Relaxed crystal structures

Be2Sn2As3P (C2), relaxed in r2SCAN+rVV10:
{"group": "C2", "cell": {"a": 12.432, "b": 5.543, "c": 5.542, "beta": 116.29}, "sites": [["Be", "4c", 0.1214, 0, 0.3804], ["Sn", "4c", 0.1241, 0.4878, 0.8701], ["As", "2a", 0, 0.7962, 0], ["As", "4c", 0.2498, 0.7438, 0.6945], ["P", "2b", 0, 0.1949, 0.5]]}

MgSnAsP (I212121), relaxed in r2SCAN+rVV10:
{"group": "I2_12_12_1", "cell": {"a": 5.934, "b": 6.011, "c": 11.674}, "sites": [["Mg", "4c", 0, 0.25, 0.1169], ["Sn", "4c", 0, 0.25, 0.6235], ["As", "4a", 0.7562, 0, 0.25], ["P", "4b", 0.25, 0.9916, 0]]}

MgSnAsP (Cc), relaxed in r2SCAN+rVV10:
{"group": "Cc", "cell": {"a": 8.455, "b": 8.455, "c": 7.182, "beta": 125.78}, "sites": [["Mg", "4a", 0.13, 0.8668, 0], ["Sn", "4a", 0.6196, 0.8784, -0.0002], ["As", "4a", -0.0012, 0.8766, 0.2504], ["P", "4a", 0.4998, 0.8781, 0.2493]]}
